Relaxed structures: Fm-3m CaF2(110) on I-42d AgAlTe2(101)

6 cells of CaF2(110) on 3 of AgAlTe2(101), with [1-14] along [1-3-1]; the film is strained by +2.3% and +1.1% in the plane and −1.5% along its normal. The learned potential PET-MAD placed the film on the substrate, for up to three pairs of terminations. DFT then relaxed up to 6 Å on each side of the interface, with the rest of the substrate held and the rest of the film rigid, and the same atoms of each slab alone.

The strained slab of Fm-3m CaF2(110) alone (60 Ca and 120 F atoms), relaxed in r2SCAN+rVV10:
180
Lattice="9.5066 6.7986 0 -9.5066 6.7986 0 0 0 30.24" pbc="T T F"
F -1.201 0.877 6.625
F -4.37 3.142 6.626
F 0.474 3.292 6.625
F -7.54 5.408 6.627
F 1.967 5.408 6.626
F -2.695 5.559 6.625
F 6.811 5.558 6.624
F -1.202 7.674 6.626
F -5.864 7.826 6.626
F 3.643 7.825 6.625
F -4.371 9.94 6.626
F 0.474 10.092 6.626
Ca 2.805 3.217 6.791
Ca -0.364 5.484 6.791
Ca -3.533 7.75 6.791
Ca 5.974 7.749 6.791
Ca 2.805 10.016 6.791
Ca -0.364 12.283 6.791
Ca -0.364 2.085 8.434
Ca -3.533 4.351 8.433
Ca 5.974 4.351 8.434
Ca -6.702 6.617 8.434
Ca 2.805 6.617 8.433
Ca -0.364 8.883 8.434
F -2.731 2.101 8.538
F 2.004 2.069 8.539
F -1.165 4.335 8.538
F -5.9 4.367 8.538
F 3.606 4.367 8.538
F -9.069 6.634 8.538
F -4.334 6.601 8.538
F 0.438 6.634 8.538
F 5.173 6.601 8.538
F -2.731 8.9 8.538
F 2.004 8.867 8.539
F -1.165 11.133 8.538
F -1.159 0.943 10.395
F -4.328 3.209 10.395
F 0.431 3.229 10.395
Ca 2.805 3.219 10.431
F -7.497 5.475 10.395
F -2.738 5.495 10.395
Ca -0.364 5.485 10.431
F 2.01 5.475 10.395
F 6.769 5.495 10.395
F -1.159 7.741 10.395
F -5.906 7.761 10.395
Ca -3.533 7.751 10.431
F 3.6 7.761 10.395
Ca 5.973 7.751 10.431
F -4.328 10.007 10.395
F 0.431 10.028 10.395
Ca 2.805 10.017 10.431
Ca -0.364 12.283 10.431
F -2.736 2.097 12.289
Ca -0.365 2.086 12.291
F 2.007 2.076 12.291
F -1.161 4.342 12.291
F -5.905 4.363 12.289
Ca -3.534 4.352 12.291
F 3.602 4.363 12.289
Ca 5.973 4.352 12.291
F -9.074 6.63 12.289
Ca -6.702 6.618 12.291
F -4.33 6.608 12.291
F 0.433 6.63 12.289
Ca 2.804 6.618 12.291
F 5.176 6.608 12.291
F -2.736 8.896 12.289
Ca -0.365 8.885 12.291
F 2.007 8.874 12.291
F -1.161 11.14 12.291
F -1.161 0.943 14.18
F -4.33 3.209 14.18
F 0.433 3.23 14.178
Ca 2.804 3.219 14.18
F -7.499 5.475 14.18
F -2.736 5.497 14.178
Ca -0.365 5.485 14.18
F 2.007 5.475 14.18
F 6.771 5.497 14.178
F -1.161 7.741 14.18
F -5.905 7.763 14.178
Ca -3.533 7.752 14.18
F 3.602 7.763 14.178
Ca 5.973 7.752 14.18
F -4.33 10.007 14.18
F 0.433 10.029 14.178
Ca 2.804 10.018 14.18
Ca -0.365 12.284 14.18
F -2.736 2.097 16.068
Ca -0.365 2.086 16.069
F 2.007 2.076 16.069
F -1.161 4.342 16.069
F -5.905 4.363 16.068
Ca -3.534 4.352 16.069
F 3.602 4.363 16.068
Ca 5.973 4.352 16.069
F -9.074 6.63 16.068
Ca -6.702 6.618 16.069
F -4.33 6.608 16.069
F 0.433 6.63 16.068
Ca 2.804 6.618 16.069
F 5.176 6.608 16.069
F -2.736 8.896 16.068
Ca -0.365 8.885 16.069
F 2.007 8.874 16.069
F -1.161 11.14 16.069
F -1.161 0.943 17.958
F -4.33 3.209 17.958
F 0.433 3.23 17.957
Ca 2.804 3.219 17.958
F -7.499 5.475 17.958
F -2.736 5.497 17.957
Ca -0.365 5.485 17.958
F 2.007 5.475 17.958
F 6.771 5.497 17.957
F -1.161 7.741 17.958
F -5.905 7.763 17.957
Ca -3.533 7.752 17.958
F 3.602 7.763 17.957
Ca 5.973 7.752 17.958
F -4.33 10.007 17.958
F 0.433 10.029 17.957
Ca 2.804 10.018 17.958
Ca -0.365 12.284 17.958
Ca -0.367 2.086 19.817
Ca -3.535 4.352 19.817
Ca 5.971 4.352 19.817
Ca -6.704 6.618 19.817
Ca 2.802 6.618 19.817
Ca -0.367 8.885 19.817
F -2.74 2.094 19.857
F 2.006 2.076 19.856
F -1.163 4.342 19.856
F -5.908 4.36 19.857
F 3.598 4.36 19.857
F -9.077 6.627 19.857
F -4.332 6.608 19.856
F 0.429 6.627 19.857
F 5.175 6.608 19.856
F -2.739 8.893 19.857
F 2.006 8.874 19.856
F -1.163 11.141 19.856
F -1.169 0.937 21.709
F -4.338 3.203 21.709
F 0.435 3.238 21.711
F -7.507 5.469 21.709
F -2.734 5.504 21.711
F 2 5.469 21.709
F 6.772 5.504 21.711
F -1.169 7.735 21.709
F -5.903 7.771 21.711
F 3.604 7.771 21.711
F -4.338 10.002 21.709
F 0.435 10.037 21.711
Ca 2.801 3.219 21.82
Ca -0.368 5.485 21.82
Ca -3.536 7.751 21.82
Ca 5.97 7.751 21.82
Ca 2.801 10.017 21.82
Ca -0.368 12.283 21.82
Ca -0.369 2.085 23.452
Ca -3.538 4.351 23.452
Ca 5.968 4.351 23.452
Ca -6.707 6.618 23.452
Ca 2.799 6.618 23.452
Ca -0.369 8.884 23.452
F 1.957 2.007 23.636
F -2.697 2.163 23.637
F -1.212 4.273 23.636
F -5.866 4.43 23.637
F 3.641 4.429 23.637
F -4.381 6.54 23.636
F 5.126 6.54 23.636
F -9.035 6.696 23.637
F 0.472 6.696 23.637
F 1.957 8.806 23.636
F -2.697 8.962 23.637
F -1.212 11.072 23.636

The interface (24 Ag, 24 Al, 60 Ca, 120 F and 48 Te atoms), relaxed in r2SCAN+rVV10:
276
Lattice="9.5066 6.7986 0 -9.5066 6.7986 0 0 0 56" pbc="T T F"
Te -2.223 3.923 7.613
Te 4.115 3.923 7.613
Te 0.946 10.721 7.613
Ag -0.236 2.425 8.431
Ag -3.405 9.223 8.431
Ag 2.933 9.223 8.431
Ag -6.717 5.281 9.084
Ag -0.379 5.281 9.084
Ag 5.958 5.281 9.084
Te -7.758 7.901 9.543
Te -1.42 7.901 9.543
Te 4.918 7.901 9.543
Al -3.079 3.264 9.961
Al 3.259 3.264 9.961
Al 0.09 10.063 9.961
Te -4.579 5.293 10.783
Te 1.759 5.293 10.783
Te -1.41 12.092 10.783
Al 0.016 0.611 11.462
Al -3.153 7.41 11.462
Al 3.185 7.41 11.462
Te -1.575 2.606 12.033
Te -4.743 9.405 12.033
Te 1.594 9.405 12.033
Ag -6.338 4.735 12.865
Ag 0 4.735 12.865
Ag 6.338 4.735 12.865
Te -8.051 6.804 13.566
Te -1.713 6.804 13.566
Te 4.625 6.804 13.566
Ag -6.338 8.873 14.267
Ag 0 8.873 14.267
Ag 6.338 8.873 14.267
Te -4.753 4.203 15.081
Te 1.584 4.203 15.081
Te -1.584 11.002 15.081
Al -3.169 6.212 15.668
Al 3.169 6.212 15.668
Al 0 13.011 15.668
Te -1.456 1.482 16.369
Te -4.625 8.281 16.369
Te 1.713 8.281 16.369
Al 0 3.551 17.07
Al -3.169 10.35 17.07
Al 3.169 10.35 17.07
Te -1.584 5.56 17.657
Te 4.753 5.56 17.657
Te 1.584 12.359 17.657
Ag -6.338 7.689 18.472
Ag 0 7.689 18.472
Ag 6.338 7.689 18.472
Te 1.456 2.959 19.173
Te -1.713 9.758 19.173
Te 4.625 9.758 19.173
Ag -3.169 5.028 19.874
Ag 3.169 5.028 19.874
Ag 0 11.827 19.874
Te -4.753 7.157 20.688
Te 1.584 7.157 20.688
Te 7.922 7.157 20.688
Al 0 2.368 21.276
Al -3.169 9.166 21.276
Al 3.169 9.166 21.276
Te -1.456 4.436 21.977
Te 4.882 4.436 21.977
Te 1.713 11.235 21.977
Al -6.338 6.505 22.677
Al 0 6.505 22.677
Al 6.338 6.505 22.677
Te 1.584 1.716 23.265
Te -1.584 8.514 23.265
Te 4.753 8.514 23.265
Ag -3.156 3.839 24.135
Ag 3.174 3.848 24.122
Ag -0.003 10.657 24.124
Te -4.852 5.966 24.739
Te 1.439 5.922 24.798
Te 7.762 5.935 24.782
Ag 0.221 0.971 25.574
Ag -2.923 7.847 25.632
Ag 3.373 7.793 25.572
Te -1.387 3.199 26.161
Te -4.62 10.019 26.216
Te 1.724 10.007 26.195
Al -6.326 5.339 26.813
Al 0.017 5.356 26.949
Al 6.304 5.38 26.903
Al -3.579 2.732 27.397
Al 2.798 2.721 27.623
Al -0.423 9.654 27.555
Te -7.825 7.211 27.85
Te -1.458 7.319 27.938
Te 4.783 7.283 27.884
Te -4.483 4.796 28.527
Te -1.519 11.594 28.765
Te 1.495 4.471 28.881
F 3.977 3.682 31.31
F -7.21 8.098 31.337
F 7.121 8.238 31.314
F -0.905 3.569 31.388
F -4.053 5.841 31.446
F 5.458 5.824 31.367
F 0.759 5.992 31.431
F 2.284 8.092 31.356
F -2.374 8.24 31.382
F -0.809 10.311 31.442
F 0.789 12.764 31.367
Ca -0.043 1.374 31.502
Ca 3.144 5.916 31.511
Ca -3.204 10.421 31.517
F 3.958 10.505 31.49
Ca -3.221 3.632 31.58
Ca -6.393 5.889 31.554
Ca -0.043 8.144 31.582
Ca 3.127 2.504 33.168
Ca -0.047 4.756 33.208
Ca -3.218 7.043 33.212
Ca 6.303 7.026 33.174
Ca 3.122 9.282 33.215
Ca -0.035 11.566 33.211
F 0.761 2.511 33.265
F 2.343 4.745 33.258
F -2.408 4.779 33.318
F -0.863 7.011 33.325
F 3.929 7.046 33.281
F 8.663 7.029 33.263
F -5.6 7.061 33.295
F -4.019 9.291 33.282
F 0.78 9.292 33.327
F 5.515 9.252 33.311
F -2.403 11.579 33.272
F 2.305 11.557 33.313
F 3.92 3.641 35.14
F 0.761 5.896 35.143
F 5.505 5.887 35.135
F -7.179 8.162 35.142
F 7.1 8.164 35.149
F -0.838 10.423 35.147
F 3.923 10.438 35.146
Ca -0.041 1.365 35.176
Ca -3.21 3.625 35.191
F -0.832 3.613 35.15
Ca -6.383 5.904 35.186
F -4.013 5.891 35.15
Ca 3.132 5.89 35.176
F 2.338 8.137 35.163
F -2.422 8.185 35.156
Ca -0.041 8.161 35.195
Ca -3.213 10.434 35.178
F 0.744 12.716 35.153
F 0.756 2.508 37.041
Ca 3.127 2.497 37.042
F -2.413 4.775 37.041
Ca -0.041 4.763 37.042
F 2.331 4.753 37.042
F -5.582 7.041 37.041
Ca -3.21 7.03 37.042
F -0.838 7.019 37.042
F 3.925 7.041 37.041
Ca 6.296 7.03 37.042
F 8.668 7.019 37.042
F -4.007 9.285 37.042
F 0.756 9.307 37.041
Ca 3.127 9.296 37.042
F 5.499 9.285 37.042
F -2.413 11.573 37.041
Ca -0.041 11.562 37.042
F 2.331 11.552 37.042
Ca -0.041 1.364 38.932
Ca -3.21 3.63 38.932
F -0.838 3.62 38.932
F 3.925 3.641 38.93
Ca -6.379 5.896 38.932
F -4.007 5.886 38.932
F 0.756 5.908 38.93
Ca 3.127 5.896 38.932
F 5.5 5.886 38.932
F -7.176 8.152 38.932
F -2.413 8.174 38.93
Ca -0.041 8.163 38.932
F 2.331 8.152 38.932
F 7.094 8.174 38.93
Ca -3.21 10.429 38.932
F -0.838 10.418 38.932
F 3.925 10.44 38.93
F 0.756 12.706 38.93
F 0.756 2.508 40.82
Ca 3.127 2.497 40.821
F -2.413 4.775 40.82
Ca -0.041 4.763 40.821
F 2.331 4.753 40.821
F -5.582 7.041 40.82
Ca -3.21 7.03 40.821
F -0.838 7.019 40.821
F 3.925 7.041 40.82
Ca 6.296 7.03 40.821
F 8.668 7.019 40.821
F -4.007 9.285 40.821
F 0.756 9.307 40.82
Ca 3.127 9.296 40.821
F 5.499 9.285 40.821
F -2.413 11.573 40.82
Ca -0.041 11.562 40.821
F 2.331 11.552 40.821
Ca -0.041 1.364 42.71
Ca -3.21 3.63 42.71
F -0.838 3.62 42.71
F 3.925 3.641 42.709
Ca -6.379 5.896 42.71
F -4.007 5.886 42.71
F 0.756 5.908 42.709
Ca 3.127 5.896 42.71
F 5.5 5.886 42.71
F -7.176 8.152 42.71
F -2.413 8.174 42.709
Ca -0.041 8.163 42.71
F 2.331 8.152 42.71
F 7.094 8.174 42.709
Ca -3.21 10.429 42.71
F -0.838 10.418 42.71
F 3.925 10.44 42.709
F 0.756 12.706 42.709
F 0.752 2.505 44.608
Ca 3.125 2.497 44.569
F -2.416 4.771 44.608
Ca -0.043 4.763 44.569
F 2.329 4.753 44.608
F -5.585 7.038 44.608
Ca -3.212 7.029 44.569
F -0.839 7.019 44.608
F 3.921 7.038 44.608
Ca 6.294 7.029 44.569
F 8.667 7.019 44.608
F -4.008 9.286 44.608
F 0.753 9.304 44.608
Ca 3.126 9.296 44.569
F 5.498 9.286 44.608
F -2.416 11.57 44.608
Ca -0.043 11.562 44.569
F 2.329 11.552 44.608
F -0.846 3.614 46.461
F 3.927 3.649 46.462
F -4.015 5.88 46.461
F 0.758 5.915 46.462
F 5.492 5.88 46.461
F -7.184 8.146 46.461
F 2.323 8.146 46.461
F -2.411 8.182 46.462
F 7.096 8.182 46.462
F -0.846 10.413 46.461
F 3.927 10.448 46.462
F 0.758 12.714 46.462
Ca -0.044 1.363 46.572
Ca -3.213 3.63 46.572
Ca -6.382 5.896 46.572
Ca 3.125 5.896 46.572
Ca -0.044 8.162 46.572
Ca -3.213 10.428 46.572
Ca 3.123 2.496 48.203
Ca -0.046 4.762 48.203
Ca -3.215 7.029 48.203
Ca 6.291 7.029 48.203
Ca 3.123 9.295 48.203
Ca -0.046 11.561 48.203
F 0.795 2.575 48.389
F 2.28 4.684 48.388
F -2.374 4.841 48.389
F -0.889 6.951 48.388
F 8.618 6.951 48.388
F -5.543 7.107 48.389
F 3.964 7.107 48.389
F -4.058 9.217 48.388
F 5.449 9.217 48.388
F 0.795 9.373 48.389
F 2.28 11.483 48.388
F -2.374 11.639 48.389
